Relaxed point defects in SmEr3S6 (P21/m)

Each is one defect in a periodic cell, named by the atoms that it adds and removes. Nearby atoms may have rearranged, and its site needn't be the most stable one. Unless it was free, the lattice is the bulk crystal's, which may come from another functional.

One Sm vacancy (Er18S36Sm5, charge -3), relaxed in r2SCAN:
59
Lattice="-10.9631 0 -0.0037 3.6291 0 -10.6223 0 -11.7961 0" pbc="T T T"
Er 0.154 -6.902 -10.618
Er 0.156 -2.924 -10.618
Er 0.267 -10.811 -10.541
S 2.148 -8.766 -10.294
S 2.152 -1.059 -10.295
S 2.232 -4.913 -10.22
S -2.483 -6.876 -9.47
S -2.483 -2.948 -9.471
S -2.548 -10.809 -9.43
Sm -7.531 -7.018 -8.577
Sm -7.532 -2.806 -8.578
S -5.224 -8.758 -8.201
S -5.256 -4.911 -8.217
S -5.226 -1.068 -8.204
S 0.41 -10.813 -7.91
S 0.552 -6.875 -7.947
S 0.553 -2.955 -7.947
Er -3.862 -10.813 -7.136
Er -3.711 -6.889 -7.12
Er -3.71 -2.933 -7.122
S -7.923 -8.775 -6.257
S -7.894 -4.915 -6.316
S -7.921 -1.053 -6.256
Er 0.375 -8.873 -6.24
Er 0.39 -4.916 -6.206
Er 0.377 -0.958 -6.24
S -2.272 -4.91 -5.952
S -2.314 -8.868 -5.941
S -2.311 -0.959 -5.94
S -5.027 -6.874 -4.682
S -5.026 -2.953 -4.682
S -5.039 -10.81 -4.649
Er -7.709 -10.811 -4.492
Er -7.704 -6.889 -4.408
Er -7.702 -2.937 -4.408
S 0.577 -10.812 -4.295
S 0.566 -6.865 -4.278
S 0.566 -2.961 -4.28
Er -3.599 -8.84 -3.534
Er -3.596 -4.914 -3.55
Er -3.6 -0.985 -3.535
S -7.884 -8.85 -2.681
S -7.881 -0.976 -2.681
S -7.927 -4.914 -2.646
S -2.06 -6.861 -2.453
S -2.062 -2.966 -2.455
S -2.036 -10.811 -2.429
Sm 0.166 -4.913 -2.054
Sm 0.195 -8.878 -2.018
Sm 0.196 -0.948 -2.018
S -4.81 -8.888 -1.187
S -4.82 -4.913 -1.223
S -4.809 -0.94 -1.186
S -9.533 -10.81 -0.449
S -9.564 -6.883 -0.397
S -9.562 -2.944 -0.396
Er -7.489 -8.872 -0.023
Er -7.452 -4.912 -0.024
Er -7.489 -0.952 -0.023

One Sm vacancy (Er18S36Sm5, charge -2, atomic moments summing to 0.7 μB), loosely relaxed in r2SCAN:
59
Lattice="-10.9631 0 -0.0037 3.6291 0 -10.6223 0 -11.7961 0" pbc="T T T"
Er 0.26 -10.811 -10.552
Er -3.819 -8.815 -10.612
Er 0.172 -6.898 -10.622
Er -3.816 -1.012 -10.615
S 2.184 -8.797 -10.287
S 2.19 -1.026 -10.285
S 2.248 -4.911 -10.22
S -2.564 -10.81 -9.443
S -2.464 -6.852 -9.446
S -2.462 -2.974 -9.448
Sm -7.523 -7.013 -8.567
Sm -7.521 -2.82 -8.565
S -5.231 -8.765 -8.215
S -5.27 -4.912 -8.219
S -5.226 -1.056 -8.217
S 0.57 -6.874 -7.957
S 0.576 -2.945 -7.96
S 0.387 -10.809 -7.923
Er -3.854 -10.806 -7.131
Er -3.717 -6.889 -7.11
Er -3.716 -2.938 -7.112
S -7.894 -4.918 -6.286
Er 0.368 -8.868 -6.25
S -7.925 -8.768 -6.246
Er 0.388 -4.912 -6.223
S -7.92 -1.061 -6.247
Er 0.368 -0.958 -6.249
S -2.272 -4.914 -5.95
S -2.314 -8.863 -5.938
S -2.315 -0.96 -5.943
S -5.038 -6.879 -4.677
S -5.039 -2.946 -4.68
S -5.041 -10.813 -4.647
Er -7.708 -10.815 -4.519
Er -7.71 -6.897 -4.384
Er -7.709 -2.934 -4.386
S 0.567 -10.808 -4.297
S 0.563 -6.857 -4.289
S 0.566 -2.961 -4.289
Er -3.609 -4.911 -3.557
Er -3.607 -8.84 -3.54
Er -3.605 -0.989 -3.541
S -7.922 -8.902 -2.639
S -7.922 -4.916 -2.632
S -7.912 -0.935 -2.643
S -2.066 -6.853 -2.454
S -2.06 -2.976 -2.455
S -2.039 -10.812 -2.433
Sm 0.14 -8.816 -2.079
Sm 0.173 -4.915 -2.056
Sm 0.142 -1.009 -2.075
S -4.803 -8.874 -1.183
S -4.807 -4.913 -1.214
S -4.801 -0.952 -1.183
S -9.531 -10.811 -0.506
S -9.563 -6.891 -0.402
S -9.562 -2.936 -0.405
Er -7.452 -4.913 -0.013
Er -3.452 -2.928 -0.003

One Er vacancy (Er17S36Sm6, charge -3), relaxed in r2SCAN:
59
Lattice="-10.9631 0 -0.0037 3.6291 0 -10.6223 0 -11.7961 0" pbc="T T T"
Er 0.026 -10.817 -10.584
Er -3.81 -8.894 -10.591
Er 0.152 -6.884 -10.61
Er 0.153 -2.954 -10.61
Er -3.81 -0.937 -10.592
S 2.228 -8.852 -10.23
S 2.228 -4.917 -10.242
S 2.226 -0.981 -10.23
S -2.505 -10.814 -9.475
S -2.503 -6.865 -9.441
S -2.503 -2.967 -9.441
Sm -7.469 -6.892 -8.581
Sm -7.469 -2.937 -8.58
Sm -7.396 -10.814 -8.527
S -5.365 -8.75 -8.293
S -5.363 -1.084 -8.292
S -5.275 -4.915 -8.223
S 0.627 -10.816 -7.955
S 0.591 -6.888 -7.958
S 0.589 -2.948 -7.958
Er -3.739 -7.003 -7.096
Er -3.737 -2.829 -7.095
S -7.921 -8.852 -6.292
S -7.92 -4.917 -6.319
S -7.921 -0.983 -6.293
Er 0.295 -8.866 -6.223
Er 0.328 -4.919 -6.237
Er 0.296 -0.972 -6.224
S -2.329 -4.918 -5.994
S -2.265 -8.793 -5.897
S -2.263 -1.039 -5.896
S -5.039 -6.873 -4.669
S -5.04 -2.963 -4.669
S -5.066 -10.815 -4.55
Er -7.647 -10.813 -4.379
Er -7.692 -6.893 -4.407
Er -7.693 -2.935 -4.407
S 0.586 -10.815 -4.286
S 0.592 -6.865 -4.31
S 0.592 -2.967 -4.311
Er -3.589 -8.894 -3.612
Er -3.574 -4.917 -3.565
Er -3.589 -0.942 -3.614
S -7.879 -4.916 -2.677
S -7.925 -8.836 -2.643
S -7.925 -0.997 -2.643
S -2.052 -10.817 -2.383
S -2.038 -6.867 -2.411
S -2.039 -2.967 -2.411
Sm 0.162 -8.845 -2.06
Sm 0.178 -4.916 -2.087
Sm 0.163 -0.992 -2.058
S -4.791 -8.796 -1.215
S -4.804 -4.919 -1.209
S -4.792 -1.042 -1.215
S -9.576 -10.816 -0.409
S -9.578 -6.854 -0.446
S -9.577 -2.98 -0.444
Er -7.479 -4.917 -0.019

One interstitial S atom (Er18S37Sm6, charge -2), loosely relaxed in r2SCAN:
61
Lattice="-10.9631 0 -0.0037 3.6291 0 -10.6223 0 -11.7961 0" pbc="T T T"
Er 0.134 -6.884 -10.585
Er 0.101 -10.908 -10.516
Er 0.107 -2.861 -10.514
S 2.259 -8.815 -10.276
S 2.256 -4.949 -10.281
S 2.358 -0.988 -10.264
S -2.675 -10.687 -9.474
S -2.676 -3.075 -9.48
S -2.502 -6.881 -9.405
S -0.62 -0.987 -8.914
Sm -7.481 -10.783 -8.607
Sm -7.535 -6.877 -8.551
Sm -7.472 -2.977 -8.606
S -5.307 -8.809 -8.209
S -5.299 -4.956 -8.209
S -5.274 -0.985 -8.22
S 0.795 -10.477 -7.94
S 0.59 -6.886 -7.934
S 0.799 -3.291 -7.937
Er -3.739 -10.813 -7.092
Er -3.737 -6.884 -7.079
Er -3.733 -2.947 -7.094
Er 0.312 -0.986 -6.553
S -7.936 -0.988 -6.382
S -7.848 -8.796 -6.246
S -7.847 -4.978 -6.249
Er 0.386 -8.804 -6.139
Er 0.386 -4.968 -6.139
S -2.303 -8.85 -5.939
S -2.303 -4.916 -5.941
S -2.331 -0.983 -5.926
S -5.053 -10.805 -4.687
S -5.052 -2.961 -4.691
S -5.005 -6.883 -4.642
Er -7.733 -10.823 -4.445
Er -7.659 -6.885 -4.361
Er -7.731 -2.942 -4.446
S 0.551 -2.934 -4.35
S 0.55 -10.836 -4.348
S 0.606 -6.887 -4.218
Er -3.612 -8.868 -3.501
Er -3.613 -4.9 -3.5
Er -3.612 -0.986 -3.535
S -7.905 -8.888 -2.675
S -7.906 -4.882 -2.677
S -7.949 -0.986 -2.701
S -2.065 -10.831 -2.399
S -2.064 -6.882 -2.427
S -2.064 -2.934 -2.402
Sm 0.173 -8.872 -2.074
Sm 0.172 -4.893 -2.075
Sm 0.179 -0.985 -2.128
S -4.928 -0.987 -1.336
S -4.82 -8.849 -1.168
S -4.819 -4.92 -1.168
S -9.552 -10.807 -0.429
S -9.583 -6.883 -0.414
S -9.549 -2.961 -0.429
Er -7.502 -8.778 -0.052
Er -7.506 -4.987 -0.053
Er -7.44 -0.985 -0.039

One interstitial S atom (Er18S37Sm6, charge -1, atomic moments summing to 0.8 μB), relaxed in r2SCAN:
61
Lattice="-10.9631 0 -0.0037 3.6291 0 -10.6223 0 -11.7961 0" pbc="T T T"
Er 0.056 -10.842 -10.605
Er 0.127 -6.843 -10.588
Er 0.158 -2.816 -10.51
S 2.237 -8.828 -10.259
S 2.261 -4.933 -10.269
S 2.33 -0.987 -10.259
S -2.678 -10.642 -9.51
S -2.505 -6.832 -9.423
S -2.563 -2.935 -9.437
S -0.616 -0.865 -8.788
Sm -7.467 -10.802 -8.618
Sm -7.531 -6.89 -8.564
Sm -7.469 -2.986 -8.593
S -5.304 -8.793 -8.218
S -5.274 -4.907 -8.222
S -5.272 -0.972 -8.225
S 0.727 -10.663 -7.98
S 0.582 -6.945 -7.943
S 0.758 -3.313 -7.93
Er -3.739 -10.801 -7.106
Er -3.735 -6.862 -7.09
Er -3.732 -2.934 -7.071
Er 0.329 -1.1 -6.407
S -7.929 -1.037 -6.374
S -7.893 -8.871 -6.301
S -7.854 -5.01 -6.269
Er 0.36 -8.868 -6.167
Er 0.377 -5.03 -6.146
S -2.306 -8.841 -5.956
S -2.3 -4.905 -5.935
S -2.334 -0.969 -5.902
S -5.052 -10.794 -4.697
S -5.013 -6.869 -4.658
S -5.048 -2.951 -4.679
Er -7.725 -10.865 -4.448
S 0.549 -10.883 -4.353
Er -7.664 -6.93 -4.386
Er -7.714 -2.994 -4.429
S 0.561 -2.999 -4.325
S 0.595 -6.952 -4.246
Er -3.613 -8.845 -3.525
Er -3.61 -4.891 -3.498
Er -3.619 -0.971 -3.533
S -7.921 -8.92 -2.693
S -7.896 -4.945 -2.675
S -7.945 -1.021 -2.705
S -2.067 -10.81 -2.407
S -2.061 -6.866 -2.42
S -2.055 -2.92 -2.397
Sm 0.165 -8.871 -2.066
Sm 0.182 -4.914 -2.063
Sm 0.178 -0.998 -2.117
S -4.915 -0.964 -1.299
S -4.835 -8.79 -1.199
S -4.803 -4.847 -1.15
S -9.564 -10.806 -0.435
S -9.574 -6.866 -0.409
S -9.531 -2.954 -0.42
Er -7.512 -8.725 -0.074
Er -7.469 -0.93 -0.055
Er -7.452 -4.893 -0.043

One interstitial Sm atom (Er18S36Sm7, charge +3), loosely relaxed in r2SCAN:
61
Lattice="-10.9631 0 -0.0037 3.6291 0 -10.6223 0 -11.7961 0" pbc="T T T"
S 2.31 -0.986 -10.257
S 2.282 -8.818 -10.249
S 2.282 -4.949 -10.247
S -2.506 -6.878 -9.479
S -2.709 -10.762 -9.436
S -2.711 -3.001 -9.431
Sm -1.256 -0.985 -8.656
Sm -7.456 -10.812 -8.564
Sm -7.455 -2.957 -8.562
Sm -7.5 -6.882 -8.542
S -5.306 -8.812 -8.237
S -5.307 -4.954 -8.24
S -5.324 -0.983 -8.203
S 0.619 -10.883 -7.979
S 0.57 -6.887 -7.994
S 0.619 -2.885 -7.984
Er -3.696 -6.883 -7.122
Er -3.897 -10.726 -7.012
Er -3.898 -3.038 -7.013
S -7.922 -8.879 -6.351
S -7.923 -4.892 -6.351
Er 0.349 -8.827 -6.256
Er 0.349 -4.944 -6.26
S -7.796 -0.987 -6.279
S -2.251 -0.984 -6.089
S -2.309 -8.869 -5.975
S -2.309 -4.895 -5.976
Er 0.612 -0.989 -5.967
S -5.038 -6.884 -4.727
S -5.006 -10.843 -4.598
S -5.005 -2.924 -4.597
Er -7.699 -6.884 -4.459
Er -7.642 -10.773 -4.375
S 0.561 -6.882 -4.356
Er -7.642 -2.991 -4.375
S 0.621 -10.781 -4.3
S 0.622 -2.99 -4.301
Er -3.601 -8.797 -3.563
Er -3.6 -4.971 -3.563
Er -3.622 -0.984 -3.447
S -7.905 -8.807 -2.694
S -7.906 -4.962 -2.695
S -7.866 -0.985 -2.684
S -1.979 -10.813 -2.547
S -1.979 -2.954 -2.549
S -2.041 -6.884 -2.422
Sm 0.201 -8.818 -2.114
Sm 0.2 -4.949 -2.113
Sm 0.198 -0.987 -2.085
S -4.804 -8.897 -1.201
S -4.806 -4.869 -1.204
S -4.671 -0.988 -0.96
S -9.58 -10.791 -0.424
S -9.567 -6.884 -0.408
S -9.58 -2.974 -0.426
Er -3.169 -10.669 -0.187
Er -3.169 -3.1 -0.188
Er -7.517 -8.772 -0.077
Er -7.517 -4.984 -0.079
Er -7.74 -0.984 -0.076
Er -3.539 -6.881 -0.005

S in place of one Sm atom (Er18S37Sm5, charge +1), loosely relaxed in r2SCAN:
60
Lattice="-10.9631 0 -0.0037 3.6291 0 -10.6223 0 -11.7961 0" pbc="T T T"
Er -0.058 -10.812 -10.579
Er -3.805 -8.738 -10.577
Er -0.001 -6.754 -10.596
Er -3.926 -4.918 -10.614
Er 0.001 -3.072 -10.595
Er -3.805 -1.091 -10.576
S 2.404 -9.108 -10.301
S 2.402 -0.729 -10.304
S 2.218 -4.914 -10.191
S -7.584 -10.817 -9.583
S -2.597 -10.812 -9.449
S -2.49 -6.797 -9.39
S -2.491 -3.035 -9.391
Sm -7.433 -6.9 -8.442
Sm -7.437 -2.929 -8.444
S -5.222 -8.766 -8.2
S -5.293 -4.913 -8.168
S -5.228 -1.068 -8.206
S 0.56 -10.816 -8.023
S 0.643 -6.913 -8.022
S 0.639 -2.922 -8.019
Er -3.849 -10.819 -7.089
Er -3.711 -6.899 -7.031
Er -3.71 -2.928 -7.033
Er 0.392 -8.871 -6.295
S -7.89 -4.918 -6.258
Er 0.402 -4.919 -6.263
Er 0.394 -0.966 -6.294
S -7.901 -8.752 -6.24
S -7.899 -1.083 -6.239
S -2.29 -8.88 -5.933
S -2.252 -4.913 -5.916
S -2.284 -0.955 -5.93
S -5.031 -10.813 -4.626
S -5.015 -6.863 -4.62
S -5.013 -2.97 -4.62
Er -7.688 -10.815 -4.525
S 0.572 -10.815 -4.352
Er -7.703 -6.911 -4.332
S 0.552 -6.859 -4.318
S 0.552 -2.974 -4.318
Er -7.701 -2.921 -4.331
Er -3.588 -8.855 -3.535
Er -3.553 -4.917 -3.549
Er -3.588 -0.976 -3.537
S -7.936 -8.94 -2.602
S -7.968 -4.918 -2.611
S -7.935 -0.893 -2.601
S -2.062 -10.814 -2.405
Sm 0.199 -8.805 -2.251
S -2.043 -6.923 -2.284
S -2.042 -2.907 -2.282
Sm 0.2 -1.028 -2.252
Sm 0.161 -4.917 -2.014
S -4.912 -4.914 -1.267
S -4.825 -8.791 -1.161
S -4.826 -1.038 -1.161
S -9.622 -10.816 -0.419
S -9.606 -6.915 -0.372
S -9.602 -2.921 -0.372

S in place of one Sm atom (Er18S37Sm5, charge -1), loosely relaxed in r2SCAN:
60
Lattice="-10.9631 0 -0.0037 3.6291 0 -10.6223 0 -11.7961 0" pbc="T T T"
Er 0.041 -2.96 -10.572
Er -3.861 -0.937 -10.608
S 2.09 -8.554 -10.34
S 2.218 -4.865 -10.186
S 2.259 -1.246 -10.242
S -2.476 -6.84 -9.471
S -2.482 -2.926 -9.455
S -2.522 -10.748 -9.419
S 2.36 -11.216 -9.227
Sm -7.524 -6.998 -8.558
Sm -7.418 -2.986 -8.428
S -5.216 -8.731 -8.193
S -5.232 -4.901 -8.195
S -5.224 -1.072 -8.186
S 0.568 -11.027 -8.093
S 0.539 -6.913 -7.938
S 0.577 -3.002 -7.922
Er -3.903 -10.799 -7.134
Er -3.673 -6.876 -7.115
Er -3.668 -2.909 -7.09
S -7.916 -8.844 -6.273
S -7.876 -4.966 -6.279
Er 0.42 -8.839 -6.192
Er 0.403 -4.975 -6.199
S -7.916 -1.124 -6.212
Er 0.399 -1.14 -6.117
S -2.262 -8.904 -5.991
S -2.264 -0.903 -5.957
S -2.245 -4.89 -5.934
S -4.997 -6.848 -4.691
S -4.994 -2.915 -4.677
S -5.017 -10.785 -4.638
Er -7.686 -10.855 -4.478
Er -7.665 -6.957 -4.384
S 0.577 -10.856 -4.34
S 0.583 -6.935 -4.296
Er -7.652 -2.99 -4.344
S 0.587 -3.018 -4.238
Er -3.556 -8.797 -3.585
Er -3.565 -4.876 -3.554
Er -3.57 -0.954 -3.53
S -7.93 -8.916 -2.659
S -7.947 -4.981 -2.641
S -7.864 -0.993 -2.646
S -2.048 -6.809 -2.47
S -2.024 -10.793 -2.378
S -2.038 -2.898 -2.353
Sm 0.283 -0.954 -2.086
Sm 0.181 -8.851 -2.014
Sm 0.164 -4.918 -2.005
S -4.873 -8.733 -1.283
S -4.862 -4.852 -1.261
S -4.806 -0.916 -1.182
S -9.612 -10.826 -0.417
S -9.566 -6.873 -0.375
S -9.548 -2.945 -0.376
Er -3.561 -10.633 -0.082
Er -7.505 -8.81 -0.009
Er -3.506 -6.793 -0.003
Er -7.46 -4.889 -0.024

S in place of one Sm atom (Er18S37Sm5, charge -3), loosely relaxed in r2SCAN:
60
Lattice="-10.9631 0 -0.0037 3.6291 0 -10.6223 0 -11.7961 0" pbc="T T T"
Er -3.878 -8.876 -10.619
Er 0.161 -6.938 -10.591
Er 0.319 -10.845 -10.476
S 2.155 -8.737 -10.262
S 2.221 -4.93 -10.213
S -2.6 -10.845 -9.503
S -2.494 -2.999 -9.456
S -2.483 -6.898 -9.444
S 2.519 -0.175 -9.066
Sm -7.524 -6.982 -8.556
Sm -7.522 -2.74 -8.576
S -5.209 -8.793 -8.173
S -5.254 -4.908 -8.195
S -5.149 -1.057 -8.145
S 0.571 -2.897 -8.002
S 0.564 -6.795 -7.928
S -0.028 -10.573 -7.833
Er -3.705 -10.807 -7.115
Er -3.729 -6.896 -7.105
Er -3.689 -2.937 -7.081
Er 0.475 -0.826 -6.384
S -7.885 -4.859 -6.307
S -7.936 -8.728 -6.243
Er 0.358 -8.733 -6.163
Er 0.4 -4.832 -6.21
S -7.853 -1.004 -6.14
S -2.254 -4.924 -5.937
S -2.232 -0.992 -5.894
S -2.321 -8.793 -5.847
S -4.989 -10.816 -4.652
S -5.039 -6.87 -4.66
S -4.999 -2.953 -4.656
Er -7.652 -10.749 -4.461
Er -7.702 -6.837 -4.394
Er -7.673 -2.921 -4.385
S 0.627 -10.753 -4.322
S 0.595 -2.886 -4.329
S 0.568 -6.768 -4.249
Er -3.581 -4.938 -3.558
Er -3.613 -8.837 -3.489
Er -3.58 -0.982 -3.508
S -7.869 -8.784 -2.657
S -7.801 -0.943 -2.672
S -7.944 -4.877 -2.621
S -2.001 -10.804 -2.413
S -2.06 -6.866 -2.43
S -2.058 -2.993 -2.44
Sm 0.336 -0.916 -2.24
Sm 0.185 -8.858 -1.99
Sm 0.161 -4.89 -2.026
S -4.867 -5.009 -1.257
S -4.78 -8.944 -1.127
S -4.794 -0.972 -1.148
S -9.541 -10.828 -0.515
S -9.572 -6.872 -0.373
S -9.545 -2.93 -0.398
S -1.487 -1.339 -0.092
Er -7.474 -4.949 -0.002
Er -3.608 -3.069 -0.01
Er -7.519 -0.996 -0.005

S in place of one Sm atom (Er18S37Sm5, charge -2, atomic moments summing to 0.7 μB), loosely relaxed in r2SCAN:
60
Lattice="-10.9631 0 -0.0037 3.6291 0 -10.6223 0 -11.7961 0" pbc="T T T"
Er 0.223 -10.731 -10.601
Er -3.87 -8.838 -10.618
Er 0.153 -6.889 -10.62
Er 0.008 -3.028 -10.589
S 2.116 -1.189 -10.604
Er -3.854 -0.953 -10.61
S 2.127 -8.712 -10.302
S 2.204 -4.901 -10.205
S -2.486 -6.859 -9.458
S -2.547 -10.78 -9.43
S -2.498 -2.969 -9.44
S 2.799 -0.014 -9.088
Sm -7.536 -6.985 -8.565
Sm -7.515 -2.768 -8.547
S -5.226 -8.75 -8.188
S -5.268 -4.892 -8.198
S -5.168 -1.058 -8.152
S 0.595 -2.906 -7.968
S 0.33 -10.831 -7.937
S 0.546 -6.858 -7.947
Er -3.83 -10.789 -7.116
Er -3.712 -6.875 -7.112
Er -3.701 -2.937 -7.071
S -7.921 -8.78 -6.254
S -7.888 -4.907 -6.3
Er 0.392 -8.835 -6.231
Er 0.408 -4.907 -6.215
Er 0.397 -0.971 -6.215
S -7.897 -1.076 -6.121
S -2.289 -8.845 -5.94
S -2.246 -4.905 -5.934
S -2.284 -0.951 -5.907
S -5.027 -6.851 -4.675
S -5.007 -2.937 -4.653
S -5.012 -10.789 -4.635
Er -7.673 -10.8 -4.461
Er -7.705 -6.891 -4.393
Er -7.67 -2.976 -4.355
S 0.603 -10.795 -4.314
S 0.565 -6.856 -4.289
S 0.577 -2.96 -4.277
Er -3.579 -4.905 -3.555
Er -3.585 -8.808 -3.549
Er -3.595 -0.964 -3.509
S -7.906 -8.839 -2.651
S -7.825 -0.975 -2.654
S -7.957 -4.937 -2.614
S -2.053 -6.833 -2.452
S -2.019 -10.78 -2.433
S -2.06 -2.929 -2.373
Sm 0.317 -0.934 -2.195
Sm 0.177 -8.845 -2.015
Sm 0.156 -4.901 -2.021
S -4.865 -4.943 -1.252
S -4.823 -8.86 -1.208
S -4.81 -0.942 -1.151
S -9.54 -10.83 -0.481
S -9.58 -6.87 -0.372
S -9.568 -2.908 -0.388
Er -7.488 -4.915 -0.002

S in place of one Er atom (Er17S37Sm6, charge -1), loosely relaxed in r2SCAN:
60
Lattice="-10.9631 0 -0.0037 3.6291 0 -10.6223 0 -11.7961 0" pbc="T T T"
Er 0.093 -10.814 -10.604
Er 0.109 -6.89 -10.607
Er 0.11 -2.944 -10.605
S 2.219 -4.914 -10.258
S 2.183 -8.856 -10.226
S 2.182 -0.973 -10.227
S -2.476 -10.811 -9.463
S -2.53 -6.87 -9.466
S -2.529 -2.958 -9.464
Sm -7.543 -6.899 -8.58
Sm -7.543 -2.929 -8.58
Sm -7.519 -10.814 -8.442
S -5.304 -4.915 -8.264
S -5.253 -8.861 -8.234
S -5.253 -0.97 -8.233
S 0.534 -6.883 -7.967
S 0.535 -2.945 -7.965
S 0.575 -10.81 -7.947
Er -3.651 -10.814 -7.088
Er -3.748 -6.882 -7.122
Er -3.748 -2.947 -7.12
S -7.884 -8.735 -6.407
S -7.884 -1.093 -6.407
S -7.922 -4.913 -6.326
Er 0.333 -4.916 -6.261
Er 0.442 -8.892 -6.163
Er 0.442 -0.935 -6.165
S -2.259 -8.783 -6.002
S -2.323 -4.916 -5.964
S -2.257 -1.048 -6.001
S -4.875 -10.815 -4.792
S -5.035 -6.882 -4.683
S -5.038 -2.95 -4.684
Er -7.693 -6.918 -4.504
Er -7.695 -2.908 -4.502
S 0.47 -10.811 -4.28
S 0.588 -6.872 -4.296
S 0.588 -2.95 -4.297
Er -3.599 -8.879 -3.607
Er -3.598 -0.954 -3.609
Er -3.606 -4.913 -3.542
S -7.183 -10.81 -3.23
S -7.883 -4.913 -2.737
S -8.095 -8.991 -2.638
S -8.089 -0.828 -2.638
S -2.105 -10.815 -2.364
S -2.065 -6.881 -2.429
S -2.062 -2.949 -2.427
Sm 0.059 -8.895 -2.069
Sm 0.188 -4.915 -2.102
Sm 0.062 -0.935 -2.069
S -4.853 -8.832 -1.244
S -4.832 -4.917 -1.208
S -4.852 -1.002 -1.244
S -9.542 -6.905 -0.48
S -9.54 -2.921 -0.48
S -9.616 -10.813 -0.343
Er -7.467 -4.914 -0.085
Er -7.469 -8.865 -0.01
Er -7.468 -0.962 -0.009

S in place of one Er atom (Er17S37Sm6, charge -3), loosely relaxed in r2SCAN:
60
Lattice="-10.9631 0 -0.0037 3.6291 0 -10.6223 0 -11.7961 0" pbc="T T T"
Er 0.062 -10.757 -10.579
Er -3.853 -8.843 -10.62
Er 0.139 -2.965 -10.595
Er -3.875 -0.931 -10.606
S 2.223 -8.805 -10.268
S 2.214 -4.895 -10.261
S 2.207 -0.966 -10.257
S -2.524 -10.764 -9.515
S -2.521 -6.845 -9.463
S -2.547 -2.987 -9.495
Sm -7.393 -10.778 -8.555
Sm -7.481 -6.854 -8.589
Sm -7.479 -2.921 -8.588
S -5.377 -8.718 -8.315
S -5.416 -1.064 -8.327
S -5.283 -4.866 -8.235
S 0.707 -10.723 -7.999
S 0.577 -6.853 -7.981
S 0.562 -2.946 -7.963
Er -3.758 -6.953 -7.12
Er -3.656 -2.687 -7.114
S -2.316 -0.318 -7.043
S -7.924 -8.813 -6.305
S -7.935 -4.899 -6.334
S -7.961 -0.957 -6.321
Er 0.254 -0.908 -6.317
Er 0.288 -8.819 -6.24
Er 0.31 -4.9 -6.236
S -2.351 -4.888 -6.033
S -2.269 -8.717 -5.896
S -2.051 -1.484 -5.28
S -5.06 -6.84 -4.69
S -5.069 -2.917 -4.7
S -5.082 -10.791 -4.625
Er -7.682 -10.789 -4.417
Er -7.708 -6.869 -4.421
Er -7.707 -2.92 -4.427
S 0.55 -10.783 -4.322
S 0.577 -6.842 -4.319
S 0.617 -2.984 -4.296
Er -3.615 -8.859 -3.638
Er -3.6 -4.881 -3.599
Er -3.813 -0.891 -3.427
S -7.945 -8.821 -2.671
S -7.886 -4.9 -2.691
S -7.93 -0.966 -2.67
S -2.103 -10.793 -2.394
S -2.065 -6.842 -2.441
S -2.091 -2.94 -2.397
Sm 0.137 -8.819 -2.091
Sm 0.159 -4.892 -2.109
Sm 0.119 -0.978 -2.117
S -4.815 -8.776 -1.232
S -4.818 -4.901 -1.24
S -4.854 -1.008 -1.087
S -9.603 -6.837 -0.469
S -9.607 -2.952 -0.473
S -9.598 -10.795 -0.447
Er -3.492 -6.854 -0.014
Er -7.519 -4.91 -0.037

S in place of one Er atom (Er17S37Sm6, charge -2, atomic moments summing to 0.7 μB), relaxed in r2SCAN:
60
Lattice="-10.9631 0 -0.0037 3.6291 0 -10.6223 0 -11.7961 0" pbc="T T T"
Er 0.185 -10.767 -10.565
Er -3.892 -8.826 -10.6
Er 0.12 -2.964 -10.597
Er -3.925 -0.986 -10.62
S 2.246 -8.81 -10.263
S 2.199 -4.893 -10.27
S 2.217 -0.959 -10.252
S -2.522 -6.862 -9.457
S -2.557 -3.002 -9.497
S -2.499 -10.798 -9.43
Sm -7.481 -6.85 -8.582
Sm -7.499 -2.922 -8.594
Sm -7.367 -10.77 -8.527
S -5.363 -8.719 -8.296
S -5.419 -1.071 -8.323
S -5.281 -4.871 -8.231
S 0.737 -10.693 -7.977
S 0.575 -6.846 -7.982
S 0.563 -2.927 -7.968
S -2.238 -0.44 -7.353
Er -3.737 -6.961 -7.098
Er -3.736 -2.76 -7.132
S -7.914 -8.795 -6.293
S -7.938 -4.887 -6.335
S -7.937 -0.949 -6.313
Er 0.321 -0.882 -6.316
Er 0.297 -8.789 -6.22
Er 0.313 -4.889 -6.245
S -2.348 -4.868 -6.015
S -2.274 -8.78 -5.897
S -2.122 -1.285 -5.41
S -5.058 -6.855 -4.687
S -5.079 -2.927 -4.688
S -5.066 -10.81 -4.632
Er -7.666 -10.769 -4.401
Er -7.708 -6.852 -4.416
Er -7.725 -2.913 -4.43
S 0.568 -10.773 -4.316
S 0.57 -6.825 -4.31
S 0.572 -2.941 -4.32
Er -3.627 -8.872 -3.623
Er -3.613 -4.895 -3.59
Er -3.843 -0.912 -3.395
S -7.934 -8.801 -2.653
S -7.912 -4.879 -2.691
S -7.93 -0.964 -2.668
S -2.089 -10.809 -2.402
S -2.077 -6.858 -2.43
S -2.112 -2.909 -2.424
Sm 0.143 -8.815 -2.093
Sm 0.148 -4.885 -2.105
Sm 0.124 -0.966 -2.113
S -4.827 -8.861 -1.178
S -4.829 -4.915 -1.231
S -4.871 -0.954 -1.041
S -9.602 -6.833 -0.458
S -9.609 -2.952 -0.466
S -9.574 -10.794 -0.43
Er -3.508 -6.878 -0.008
Er -7.515 -4.933 -0.048
